Relaxed structures from a DFT study of the gas-phase reaction Ru(C6H6) + Si(OH)4 → RuH(OSi(OH)3)(C6H6); second reactant: a molecular model of a silanol, in a model with no Si-H, surface modeled: silica

They can include metastable forms and fragments. Learned potentials proposed many of the starting structures.

A free molecule (6 C, 10 H, 4 O, 1 Ru and 1 Si atoms, singlet), relaxed in ωB97X-D3(BJ):
22
pbc="F F F"
Ru 0.33 0.547 -0.927
C -1.692 0.826 -0.459
H -2.056 1.582 0.24
C -1.504 1.172 -1.832
H -1.715 2.187 -2.172
C -0.882 0.243 -2.696
H -0.609 0.527 -3.712
C -0.444 -0.999 -2.156
H 0.163 -1.663 -2.776
C -0.827 -1.421 -0.834
H -0.486 -2.382 -0.447
C -1.457 -0.515 0.011
H -1.62 -0.756 1.063
H 1.135 1.777 -1.567
O 1.638 0.612 0.534
Si 1.39 -0.089 1.952
O 2.673 0.163 2.956
H 3.497 0.365 2.502
O 1.109 -1.703 1.735
H 1.086 -2.214 2.55
O 0.065 0.46 2.777
H 0.207 1.282 3.256

The reactants' complex (6 C, 10 H, 4 O, 1 Ru and 1 Si atoms, triplet), relaxed in ωB97X-D3(BJ):
22
pbc="F F F"
Ru 0.788 -0.419 0.585
C 0.369 0.746 -1.351
H -0.567 1.056 -1.823
C 0.934 -0.52 -1.664
H 0.453 -1.171 -2.4
C 2.154 -0.924 -1.047
H 2.595 -1.893 -1.29
C 2.812 -0.052 -0.131
H 3.748 -0.359 0.338
C 2.228 1.205 0.201
H 2.724 1.867 0.913
C 1.008 1.605 -0.416
H 0.582 2.587 -0.191
O -2.215 1.231 0.776
H -1.3 1.527 0.673
Si -2.366 -0.389 0.833
O -2.34 -1.208 -0.572
H -1.447 -1.286 -0.938
O -1.086 -0.912 1.784
H -1.118 -1.827 2.082
O -3.793 -0.76 1.52
H -4.162 -0.105 2.119
